Relaxed structures from a DFT study of a Si dangling bond (backed by three O) near the interface of SiO2 on the polar faces of 4H-SiC

They can include metastable forms and reference structures, such as a clean host or a free molecule. Learned potentials proposed many of the starting structures, and made any amorphous part.

A reaction's end (C91ClH8O63Si120, net moment 1 μB), relaxed in r2SCAN:
283
Lattice="11.0972 0 0 -0.4268 11.089 0 -0.8096 0.6209 25.9901" pbc="T T T"
C 4.058 4.626 0.504
C 4.93 1.627 0.641
C 3.167 7.619 0.621
C 7.957 1.036 0.729
C 0.969 5.296 0.72
C 6.156 6.859 0.698
C 8.275 9.021 0.697
C 2.315 10.554 0.75
C 10.848 0.106 0.754
C 1.883 2.377 0.752
C 10.01 3.046 0.776
C 7.031 3.884 0.773
C 9.18 6.061 0.81
C 0.181 8.284 0.795
C 5.301 9.81 0.775
Si 3.624 2.892 1.228
Si 2.752 5.846 1.163
Si 6.593 2.17 1.341
Si 5.736 5.125 1.288
Si 7.851 7.316 1.347
Si 4.875 8.079 1.325
Si 1.893 8.813 1.335
Si 7.031 10.316 1.261
Si 1.457 0.656 1.37
Si 0.603 3.573 1.374
Si 8.735 4.312 1.383
Si -0.228 6.58 1.428
Si 9.981 9.494 1.369
Si 4.031 11.037 1.354
Si 9.63 1.36 1.486
C 2.748 5.839 3.119
C 6.592 2.147 3.229
C 3.618 2.893 3.157
C 5.726 5.107 3.19
C 7.874 7.315 3.23
C 4.876 8.068 3.211
C 1.903 8.802 3.224
C 7.032 10.308 3.184
C 4.032 11.032 3.234
C 1.466 0.664 3.252
C 9.6 1.384 3.322
C 0.616 3.605 3.254
C 8.734 4.352 3.257
C -0.223 6.568 3.282
C 9.998 9.517 3.252
Si 3.182 1.175 3.849
Si 5.308 3.383 3.836
Si 2.339 4.122 3.814
Si 7.436 5.591 3.848
Si 4.446 6.337 3.817
Si 1.495 7.068 3.844
Si 6.589 8.568 3.83
Si 6.169 0.425 3.853
Si 0.208 1.892 3.912
Si 8.296 2.629 3.883
Si 10.443 4.84 3.885
Si 9.58 7.801 3.882
Si 3.604 9.303 3.858
Si 0.617 10.023 3.873
Si 8.724 10.747 3.89
C 6.168 0.415 5.748
C 5.311 3.379 5.738
C 2.341 4.124 5.728
C 7.441 5.594 5.741
C 4.452 6.341 5.723
C 1.492 7.072 5.742
C 6.588 8.564 5.731
C 3.182 1.171 5.754
C 0.199 1.896 5.788
C 8.296 2.63 5.765
C 10.442 4.848 5.764
C 9.583 7.806 5.766
C 3.606 9.302 5.754
C 0.62 10.028 5.769
C 8.723 10.754 5.773
Si 1.48 0.667 6.398
Si 9.577 1.394 6.382
Si 6.584 2.137 6.373
Si 3.611 2.892 6.381
Si 0.638 3.627 6.377
Si 8.726 4.36 6.369
Si 5.728 5.11 6.356
Si 2.761 5.843 6.377
Si -0.218 6.577 6.367
Si 7.863 7.326 6.359
Si 4.883 8.066 6.366
Si 1.906 8.797 6.385
Si 10.009 9.531 6.395
Si 7.014 10.277 6.39
Si 4.035 11.025 6.385
C 8.73 4.36 8.247
C 5.725 5.114 8.241
C -0.213 6.584 8.245
C 7.861 7.335 8.236
C 1.478 0.672 8.289
C 9.576 1.394 8.256
C 6.58 2.129 8.257
C 3.612 2.888 8.282
C 0.643 3.63 8.256
C 2.758 5.844 8.277
C 4.885 8.066 8.263
C 1.906 8.799 8.277
C 10.01 9.538 8.28
C 7.013 10.282 8.284
C 4.033 11.023 8.283
Si 6.992 3.861 8.836
Si 9.161 6.117 8.827
Si 7.873 0.92 8.914
Si 4.881 1.655 8.936
Si 1.908 2.404 8.923
Si 10.038 3.109 8.851
Si 4.033 4.611 8.916
Si 1.052 5.349 8.91
Si 6.163 6.834 8.887
Si 3.187 7.569 8.915
Si 0.197 8.304 8.902
Si 8.295 9.049 8.903
Si 5.308 9.787 8.919
Si 2.33 10.525 8.914
Si -0.665 11.269 8.908
C 10.05 3.1 10.714
C 6.984 3.855 10.688
C 9.161 6.124 10.677
C 7.877 0.927 10.826
C 1.905 2.414 10.831
C 4.037 4.614 10.825
C 1.05 5.347 10.822
C 6.165 6.835 10.786
C 3.191 7.573 10.823
C 0.192 8.3 10.794
C 8.294 9.051 10.8
C 5.308 9.789 10.825
C 2.325 10.529 10.804
C -0.669 11.279 10.801
C 4.879 1.655 10.866
Si 8.731 4.36 11.108
Si 1.471 0.68 11.415
Si 6.605 2.171 11.45
Si 5.77 5.097 11.393
Si -0.259 6.566 11.402
Si 7.881 7.304 11.392
Si 1.896 8.804 11.424
Si 10.012 9.548 11.402
Si 7.018 10.285 11.445
Si 9.586 1.431 11.457
Si 3.599 2.905 11.5
Si 0.603 3.627 11.461
Si 2.763 5.848 11.457
Si 4.9 8.066 11.465
Si 4.02 11.003 11.479
C 8.738 4.345 12.833
C 1.475 0.683 13.273
C 5.813 5.086 13.276
C -0.286 6.54 13.306
C 7.9 7.277 13.29
C 1.878 8.803 13.302
C 10.015 9.565 13.273
C 7.017 10.287 13.337
C 9.583 1.459 13.438
C 6.618 2.187 13.381
C 0.565 3.632 13.421
C 2.782 5.865 13.365
C 4.918 8.062 13.408
C 4.017 10.987 13.401
C 3.58 2.925 13.463
Si 7.635 5.445 13.806
Si 8.353 2.886 13.889
Si 10.194 4.8 13.861
Si 4.552 6.308 13.923
Si 1.419 7.079 13.904
Si 9.595 7.822 13.856
Si 0.617 10.051 13.896
Si 8.727 10.784 13.939
Si 6.164 0.441 13.962
Si 3.162 1.153 13.969
Si 0.225 1.88 14.003
Si 5.342 3.417 13.963
Si 2.25 4.201 14.049
Si 6.662 8.532 13.971
Si 3.558 9.224 14.038
C 8.715 4.413 15.158
H 1.259 7.149 15.352
O 9.539 7.955 15.487
O 0.674 10.22 15.544
O 6.026 0.495 15.575
O 2.96 1.038 15.604
O 5.482 3.625 15.602
O 4.792 6.18 15.556
O 6.991 8.563 15.604
O 8.73 10.529 15.573
O 0.43 1.666 15.666
O 2.018 4.484 15.672
O 3.342 8.957 15.66
Si 8.487 9.016 16.142
Si 1.534 0.553 16.234
H 8.695 4.453 16.244
Si 5.179 4.927 16.514
Si 6.244 0.745 17.139
H 10.39 1.73 17.091
Si 2.401 5.153 17.108
O 2.45 6.767 17.097
Si 3.086 8.264 17.121
O 7.437 1.821 17.311
O 3.891 4.614 17.44
O 6.306 5.283 17.622
O 8.777 8.959 17.706
O 4.906 1.366 17.833
O 4.541 8.209 17.815
O 6.19 10.376 17.751
O 1.226 11.512 17.835
O 10.001 1.505 17.948
O 2.079 9.112 18.061
O 1.486 4.606 18.325
Si 8.604 2.151 18.384
O 8.745 3.773 18.521
Si 5.624 9.109 18.596
O 8.959 6.482 18.698
Si 8.402 7.991 18.94
Si 1.48 10.329 18.945
O 6.787 8.07 19.034
Si 4.531 2.211 19.169
O 2.973 2.619 19.213
Si 5.93 5.013 19.21
O 5.49 3.48 19.378
Si 8.732 5.077 19.483
Si 1.86 3.702 19.636
O 0.066 10.025 19.654
O 8.141 1.447 19.769
O 4.956 9.765 19.886
O 7.244 5.214 20.128
O 0.507 2.987 20.17
O 2.516 10.655 20.168
H 4.751 6.3 20.283
O 9.055 8.583 20.278
O 4.869 1.268 20.424
O 9.814 4.873 20.652
Si 4.059 10.811 20.685
Si -1.002 9.691 20.821
O 2.424 4.616 20.875
Si 8.658 1.159 21.272
Si -0.515 3.59 21.292
Cl 4.376 7.09 21.326
O 9.248 10.983 21.306
O 9.509 2.472 21.715
O 1.034 6.672 21.752
O -0.223 9.021 22.074
O 7.343 0.921 22.206
Si 1.657 5.232 22.175
O 4.532 10.627 22.224
O 0.416 4.191 22.492
Si 0.195 7.626 22.753
Si 5.62 11.503 23.067
O 9.958 6.798 23.202
O 2.506 5.477 23.532
O 5.208 1.546 23.826
O 1.147 7.905 24.04
O 8.829 4.457 24.092
O 4.125 3.692 24.223
O 9.757 2.026 24.309
O 5.077 5.979 24.332
O 3.939 8.183 24.274
O 6.679 8.238 24.278
O 2.382 10.111 24.327
O 8.711 10.366 24.328
O 6.166 10.647 24.31
O -0.003 11.237 24.324
O 2.616 1.583 24.363
Si 9.585 5.875 24.468
Si 3.676 5.164 24.61
Si 4.074 2.196 24.746
Si 5.322 7.506 24.819
Si 2.44 8.556 24.761
Si 7.319 9.66 24.834
Si 1.496 11.316 24.897
Si 9.63 11.621 24.88
Si 8.793 3.119 25.038
O 7.438 2.14 25.319
O -0.098 5.661 25.281
O 8.544 6.76 25.351
H 0.994 3.01 25.646
H 6.252 4.493 25.668
H -0.649 8.858 25.689
H 4.458 10.441 25.673

A reaction's end (C91ClH8O63Si120, net moment 1 μB), relaxed in r2SCAN:
283
Lattice="11.0972 0 0 -0.4268 11.089 0 -0.8096 0.6209 25.9901" pbc="T T T"
C 4.058 4.629 0.502
C 4.929 1.629 0.641
C 3.167 7.622 0.619
C 7.956 1.038 0.728
C 0.968 5.299 0.719
C 6.154 6.859 0.692
C 8.272 9.024 0.693
C 2.313 10.557 0.749
C 10.847 0.109 0.754
C 1.882 2.379 0.751
C 10.009 3.048 0.775
C 7.029 3.887 0.769
C 9.18 6.065 0.808
C 0.18 8.286 0.794
C 5.3 9.812 0.775
Si 3.623 2.893 1.228
Si 2.751 5.85 1.162
Si 6.592 2.172 1.341
Si 5.735 5.126 1.287
Si 7.849 7.318 1.344
Si 4.874 8.082 1.324
Si 1.892 8.815 1.334
Si 7.03 10.318 1.261
Si 1.455 0.658 1.37
Si 0.601 3.576 1.374
Si 8.734 4.314 1.381
Si -0.228 6.583 1.427
Si 9.98 9.497 1.368
Si 4.03 11.039 1.354
Si 9.629 1.362 1.485
C 2.748 5.841 3.118
C 6.591 2.149 3.228
C 3.617 2.895 3.156
C 5.726 5.109 3.188
C 7.872 7.317 3.227
C 4.875 8.07 3.209
C 1.902 8.803 3.224
C 7.031 10.31 3.183
C 4.032 11.033 3.234
C 1.466 0.666 3.252
C 9.599 1.386 3.321
C 0.616 3.607 3.253
C 8.733 4.354 3.255
C -0.224 6.57 3.281
C 9.997 9.519 3.25
Si 3.182 1.176 3.85
Si 5.307 3.385 3.836
Si 2.338 4.124 3.814
Si 7.436 5.593 3.848
Si 4.446 6.339 3.817
Si 1.495 7.07 3.844
Si 6.589 8.569 3.829
Si 6.168 0.427 3.853
Si 0.207 1.894 3.912
Si 8.296 2.631 3.883
Si 10.443 4.842 3.884
Si 9.579 7.803 3.881
Si 3.604 9.305 3.858
Si 0.616 10.024 3.872
Si 8.723 10.749 3.89
C 6.168 0.417 5.748
C 5.311 3.38 5.738
C 2.341 4.125 5.728
C 7.44 5.595 5.741
C 4.452 6.343 5.723
C 1.492 7.073 5.741
C 6.588 8.565 5.731
C 3.182 1.172 5.754
C 0.199 1.897 5.788
C 8.295 2.631 5.764
C 10.441 4.849 5.764
C 9.583 7.807 5.764
C 3.606 9.303 5.754
C 0.62 10.029 5.768
C 8.722 10.755 5.772
Si 1.48 0.669 6.399
Si 9.577 1.396 6.382
Si 6.584 2.138 6.374
Si 3.611 2.893 6.382
Si 0.638 3.628 6.377
Si 8.726 4.361 6.369
Si 5.728 5.111 6.357
Si 2.761 5.844 6.378
Si -0.218 6.578 6.367
Si 7.863 7.327 6.359
Si 4.883 8.067 6.367
Si 1.906 8.798 6.385
Si 10.009 9.532 6.394
Si 7.014 10.278 6.391
Si 4.035 11.026 6.386
C 8.73 4.36 8.247
C 5.726 5.114 8.242
C -0.213 6.584 8.244
C 7.861 7.335 8.236
C 1.479 0.673 8.289
C 9.576 1.395 8.255
C 6.581 2.13 8.258
C 3.613 2.889 8.283
C 0.644 3.631 8.257
C 2.759 5.844 8.278
C 4.886 8.066 8.264
C 1.907 8.799 8.277
C 10.01 9.538 8.279
C 7.013 10.283 8.284
C 4.034 11.024 8.284
Si 6.992 3.862 8.839
Si 9.162 6.117 8.828
Si 7.873 0.921 8.915
Si 4.882 1.655 8.939
Si 1.91 2.405 8.925
Si 10.039 3.11 8.851
Si 4.033 4.612 8.919
Si 1.053 5.349 8.911
Si 6.163 6.834 8.889
Si 3.188 7.568 8.917
Si 0.197 8.304 8.9
Si 8.296 9.049 8.903
Si 5.308 9.787 8.921
Si 2.331 10.526 8.914
Si -0.664 11.27 8.907
C 10.051 3.101 10.713
C 6.984 3.854 10.691
C 9.162 6.124 10.678
C 7.878 0.927 10.827
C 1.908 2.414 10.833
C 4.038 4.614 10.829
C 1.052 5.347 10.822
C 6.166 6.834 10.789
C 3.193 7.572 10.825
C 0.192 8.3 10.79
C 8.295 9.05 10.799
C 5.309 9.788 10.827
C 2.327 10.528 10.803
C -0.668 11.28 10.8
C 4.88 1.656 10.87
Si 8.732 4.36 11.109
Si 1.472 0.68 11.413
Si 5.771 5.098 11.398
Si -0.257 6.566 11.401
Si 7.881 7.304 11.395
Si 1.895 8.803 11.42
Si 10.013 9.548 11.399
Si 7.02 10.284 11.445
Si 9.587 1.431 11.455
Si 6.605 2.169 11.455
Si 3.601 2.907 11.507
Si 0.604 3.627 11.461
Si 2.764 5.848 11.463
Si 4.902 8.064 11.47
Si 4.021 11.003 11.481
C 8.739 4.345 12.833
C 1.478 0.683 13.271
C 5.815 5.087 13.281
C -0.283 6.539 13.304
C 7.901 7.277 13.293
C 1.875 8.801 13.293
C 10.016 9.565 13.268
C 7.021 10.286 13.336
C 9.586 1.459 13.435
C 6.62 2.183 13.389
C 0.565 3.631 13.416
C 2.783 5.864 13.373
C 4.921 8.06 13.418
C 4.019 10.985 13.402
C 3.584 2.928 13.477
Si 7.637 5.445 13.809
Si 8.357 2.885 13.89
Si 10.196 4.799 13.861
Si 4.554 6.303 13.939
Si 1.42 7.08 13.907
Si 9.598 7.821 13.852
Si 0.617 10.05 13.89
Si 8.731 10.786 13.934
Si 6.167 0.434 13.969
Si 3.165 1.151 13.969
Si 0.227 1.879 13.999
Si 5.352 3.419 13.977
Si 6.666 8.534 13.978
Si 3.552 9.221 14.032
Si 2.242 4.202 14.059
C 8.72 4.414 15.158
H 1.258 7.156 15.355
O 9.549 7.956 15.483
O 0.667 10.216 15.538
O 6.048 0.449 15.585
O 2.962 1.026 15.602
O 5.532 3.634 15.612
O 4.791 6.163 15.572
O 7.004 8.577 15.612
O 3.299 8.944 15.643
O 8.743 10.536 15.567
O 0.435 1.665 15.662
O 1.968 4.491 15.675
Si 8.506 9.024 16.138
Si 1.535 0.546 16.228
H 8.703 4.453 16.244
Si 5.17 4.911 16.542
Si 6.229 0.774 17.143
H 10.397 1.717 17.078
Si 2.388 5.125 17.119
O 2.468 6.742 17.114
Si 3.087 8.249 17.108
O 7.444 1.826 17.297
O 3.861 4.528 17.404
O 6.232 5.303 17.701
O 4.572 8.242 17.725
O 8.809 8.978 17.7
O 4.89 1.468 17.756
O 1.231 11.5 17.828
O 10.006 1.489 17.934
O 6.124 10.444 17.864
O 2.093 9.094 18.069
Si 8.615 2.15 18.366
O 1.49 4.575 18.353
O 8.77 3.773 18.487
Si 5.607 9.094 18.608
O 8.968 6.485 18.676
Si 8.421 7.999 18.922
Si 1.482 10.318 18.938
O 6.813 8.095 18.999
Si 4.539 2.213 19.156
O 2.973 2.583 19.278
Si 5.921 5.019 19.294
O 5.463 3.492 19.438
Si 8.753 5.074 19.454
O 0.066 10.018 19.645
Si 1.847 3.666 19.667
O 8.148 1.458 19.756
O 4.875 9.575 19.952
O 7.284 5.191 20.128
Cl 4.586 6.272 20.139
O 0.491 2.947 20.197
O 2.51 10.657 20.165
O 4.958 1.169 20.306
O 9.063 8.576 20.274
O 9.84 4.869 20.622
Si 4.062 10.759 20.664
Si -1.001 9.693 20.812
O 2.369 4.563 20.93
Si 8.648 1.158 21.26
Si -0.536 3.58 21.298
O 9.248 10.987 21.292
O 9.475 2.478 21.725
O 1.041 6.669 21.765
O -0.22 9.025 22.067
O 7.333 0.903 22.189
Si 1.611 5.21 22.207
O 4.514 10.642 22.216
H 6.489 3.8 22.497
O 0.36 4.191 22.526
Si 0.194 7.633 22.753
Si 5.611 11.504 23.059
O 9.957 6.805 23.2
O 2.499 5.478 23.533
O 5.203 1.548 23.822
O 1.143 7.915 24.041
O 8.825 4.465 24.096
O 4.125 3.696 24.226
O 9.757 2.032 24.309
O 5.065 5.99 24.303
O 3.934 8.188 24.261
O 6.675 8.241 24.272
O 2.382 10.119 24.327
O 8.706 10.373 24.325
O 6.158 10.646 24.302
O -0.006 11.239 24.324
O 2.612 1.589 24.364
Si 9.585 5.881 24.467
Si 3.673 5.166 24.609
Si 4.072 2.199 24.746
Si 5.315 7.511 24.812
Si 2.439 8.563 24.759
Si 7.314 9.665 24.829
Si 1.493 11.321 24.897
Si 9.627 11.626 24.879
Si 8.79 3.123 25.037
O 7.436 2.142 25.318
O -0.098 5.666 25.279
O 8.545 6.769 25.35
H 0.992 3.012 25.646
H 6.25 4.495 25.665
H -0.649 8.86 25.689
H 4.458 10.445 25.672

A reaction's end (C91ClH8O63Si120, net moment 1 μB), relaxed in HSE06:
283
Lattice="11.0972 0 0 -0.4268 11.089 0 -0.8096 0.6209 25.9901" pbc="T T T"
C 4.054 4.626 0.519
C 3.162 7.62 0.638
C 7.96 1.043 0.742
C 4.932 1.627 0.658
C 0.964 5.296 0.732
C 6.151 6.86 0.719
C 8.27 9.028 0.714
C 10.848 0.11 0.778
C 1.884 2.377 0.772
C 10.01 3.048 0.801
C 7.029 3.886 0.791
C 9.18 6.064 0.817
C 0.178 8.286 0.815
C 5.302 9.813 0.79
C 2.314 10.557 0.77
Si 3.625 2.892 1.244
Si 2.747 5.846 1.18
Si 5.732 5.125 1.303
Si 4.871 8.082 1.341
Si 7.03 10.323 1.28
Si 1.456 0.658 1.391
Si 6.593 2.172 1.362
Si 0.603 3.575 1.395
Si 8.733 4.316 1.401
Si -0.23 6.581 1.445
Si 7.849 7.318 1.359
Si 1.891 8.815 1.353
Si 9.978 9.497 1.387
Si 4.031 11.039 1.371
Si 9.63 1.362 1.508
C 2.747 5.84 3.13
C 6.591 2.149 3.245
C 3.618 2.894 3.169
C 5.724 5.109 3.202
C 7.873 7.317 3.24
C 4.873 8.07 3.223
C 1.902 8.803 3.239
C 7.031 10.311 3.197
C 4.032 11.033 3.248
C 1.466 0.665 3.268
C 9.599 1.385 3.341
C 0.616 3.606 3.271
C 8.733 4.354 3.271
C -0.224 6.569 3.297
C 9.996 9.519 3.266
Si 5.306 3.385 3.847
Si 2.339 4.123 3.825
Si 4.445 6.339 3.826
Si 6.588 8.57 3.838
Si 6.168 0.426 3.865
Si 3.182 1.176 3.861
Si 0.208 1.893 3.925
Si 8.295 2.631 3.894
Si 10.442 4.841 3.896
Si 7.434 5.592 3.858
Si 1.495 7.069 3.854
Si 9.579 7.802 3.892
Si 3.603 9.305 3.869
Si 0.616 10.023 3.884
Si 8.722 10.748 3.903
C 5.31 3.379 5.745
C 2.342 4.124 5.734
C 7.44 5.595 5.747
C 4.451 6.342 5.728
C 1.492 7.072 5.748
C 6.587 8.565 5.736
C 6.167 0.415 5.755
C 3.182 1.172 5.761
C 0.199 1.896 5.797
C 8.294 2.631 5.772
C 10.441 4.848 5.772
C 9.583 7.806 5.772
C 3.605 9.303 5.761
C 0.619 10.028 5.776
C 8.722 10.753 5.781
Si 1.48 0.667 6.403
Si 9.577 1.394 6.385
Si 6.583 2.136 6.376
Si 3.611 2.892 6.386
Si 0.639 3.628 6.379
Si 8.726 4.36 6.371
Si 5.727 5.111 6.358
Si 2.761 5.843 6.381
Si -0.217 6.578 6.369
Si 7.862 7.327 6.36
Si 4.882 8.066 6.369
Si 1.906 8.797 6.388
Si 10.008 9.531 6.398
Si 7.013 10.277 6.395
Si 4.035 11.025 6.389
C 8.73 4.359 8.247
C 5.724 5.114 8.239
C -0.212 6.584 8.244
C 7.86 7.335 8.234
C 1.478 0.672 8.29
C 9.576 1.393 8.255
C 6.579 2.128 8.257
C 3.612 2.887 8.282
C 0.644 3.63 8.255
C 2.758 5.843 8.277
C 4.885 8.066 8.262
C 1.906 8.799 8.277
C 10.01 9.537 8.281
C 7.013 10.282 8.284
C 4.033 11.023 8.284
Si 10.04 3.107 8.845
Si 6.99 3.86 8.829
Si 9.162 6.118 8.819
Si 7.873 0.92 8.912
Si 4.881 1.654 8.935
Si 1.909 2.403 8.921
Si 4.032 4.61 8.913
Si 1.052 5.348 8.907
Si 6.163 6.834 8.883
Si 3.187 7.568 8.912
Si 0.197 8.303 8.898
Si 8.295 9.048 8.899
Si 5.307 9.786 8.917
Si 2.33 10.525 8.912
Si -0.665 11.268 8.905
C 10.053 3.096 10.704
C 6.983 3.852 10.677
C 9.162 6.125 10.665
C 7.878 0.927 10.819
C 1.906 2.413 10.824
C 4.037 4.612 10.817
C 1.051 5.345 10.814
C 6.165 6.834 10.778
C 3.192 7.571 10.816
C 0.193 8.298 10.786
C 8.294 9.049 10.792
C 5.308 9.788 10.819
C 2.326 10.527 10.799
C -0.669 11.278 10.794
C 4.879 1.654 10.861
Si 8.732 4.358 11.084
Si 1.471 0.679 11.402
Si 9.586 1.429 11.448
Si 6.605 2.17 11.44
Si 5.771 5.096 11.38
Si 2.764 5.846 11.446
Si -0.258 6.564 11.39
Si 7.881 7.302 11.379
Si 1.896 8.802 11.414
Si 10.013 9.546 11.389
Si 7.019 10.284 11.434
Si 3.599 2.904 11.492
Si 0.603 3.625 11.453
Si 4.901 8.065 11.456
Si 4.02 11.002 11.472
C 8.74 4.342 12.806
C 1.475 0.681 13.259
C 5.817 5.085 13.259
C 2.784 5.863 13.349
C -0.285 6.534 13.288
C 7.901 7.271 13.272
C 1.879 8.8 13.288
C 10.016 9.562 13.256
C 7.018 10.286 13.323
C 9.582 1.457 13.423
C 6.62 2.186 13.366
C 3.58 2.924 13.45
C 0.564 3.63 13.407
C 4.92 8.061 13.394
C 4.018 10.985 13.393
Si 10.193 4.796 13.836
Si 7.638 5.44 13.781
Si 9.596 7.817 13.834
Si 6.166 0.442 13.95
Si 8.355 2.886 13.863
Si 5.344 3.417 13.944
Si 4.555 6.305 13.905
Si 1.42 7.074 13.886
Si 6.665 8.529 13.95
Si 0.617 10.05 13.877
Si 8.728 10.778 13.921
Si 3.16 1.151 13.954
Si 0.224 1.876 13.988
Si 2.249 4.201 14.035
Si 3.557 9.221 14.025
C 8.717 4.41 15.122
H 1.262 7.141 15.334
O 4.797 6.176 15.534
O 9.542 7.946 15.462
O 0.672 10.218 15.521
O 6.041 0.503 15.561
O 2.952 1.035 15.585
O 0.426 1.659 15.648
O 5.485 3.628 15.579
O 6.998 8.556 15.578
O 3.34 8.952 15.645
O 8.734 10.515 15.55
O 2.016 4.489 15.655
Si 8.491 9.004 16.115
Si 1.529 0.547 16.212
H 8.7 4.449 16.207
Si 5.18 4.925 16.491
Si 6.241 0.751 17.127
H 10.389 1.744 17.072
Si 2.403 5.157 17.088
O 2.453 6.769 17.074
Si 3.081 8.266 17.107
O 7.441 1.811 17.317
O 3.892 4.616 17.414
O 6.302 5.277 17.603
O 8.775 8.939 17.678
O 6.166 10.383 17.745
O 4.904 1.384 17.807
O 4.529 8.224 17.812
O 1.221 11.496 17.813
O 10.007 1.526 17.931
O 2.065 9.102 18.045
O 1.499 4.619 18.314
Si 8.61 2.154 18.378
O 8.739 3.776 18.506
Si 5.618 9.114 18.591
O 8.955 6.479 18.702
Si 8.399 7.989 18.922
Si 1.48 10.322 18.93
O 6.786 8.079 19.015
Si 4.526 2.217 19.148
O 2.97 2.628 19.203
Si 5.921 5.013 19.189
O 5.479 3.484 19.364
Si 8.722 5.072 19.477
Si 1.864 3.715 19.625
O 0.076 10.026 19.661
O 8.168 1.455 19.77
O 4.966 9.755 19.895
O 7.232 5.209 20.11
O 2.527 10.649 20.141
O 0.51 3.004 20.154
H 4.737 6.323 20.31
O 9.055 8.59 20.252
O 4.869 1.265 20.391
O 9.793 4.852 20.652
Si 4.063 10.814 20.67
Si -1 9.683 20.814
O 2.424 4.622 20.868
Si 8.67 1.153 21.272
Si -0.511 3.585 21.285
O 9.245 10.968 21.304
Cl 4.391 7.091 21.357
O 9.538 2.451 21.721
O 1.038 6.664 21.768
O -0.236 8.997 22.066
O 7.347 0.928 22.197
Si 1.662 5.223 22.177
O 4.53 10.654 22.212
O 0.422 4.184 22.479
Si 0.196 7.618 22.764
Si 5.625 11.514 23.061
O 9.967 6.787 23.227
O 2.509 5.454 23.536
O 5.216 1.549 23.836
O 1.151 7.908 24.044
O 8.828 4.457 24.127
O 4.138 3.692 24.248
O 9.746 2.026 24.335
O 3.934 8.189 24.3
O 6.673 8.241 24.311
O 2.371 10.113 24.349
O 6.172 10.648 24.296
O 2.627 1.581 24.384
O 5.067 5.986 24.355
O 8.713 10.369 24.36
O -0.004 11.254 24.351
Si 9.586 5.873 24.494
Si 3.674 5.16 24.624
Si 4.083 2.195 24.761
Si 5.313 7.511 24.843
Si 2.435 8.559 24.779
Si 7.314 9.668 24.85
Si 1.496 11.322 24.919
Si 9.628 11.626 24.907
Si 8.791 3.119 25.068
O -0.104 5.664 25.312
O 7.438 2.144 25.357
O 8.549 6.758 25.376
H 0.994 3.007 25.668
H 6.248 4.495 25.687
H -0.651 8.862 25.711
H 4.462 10.444 25.688
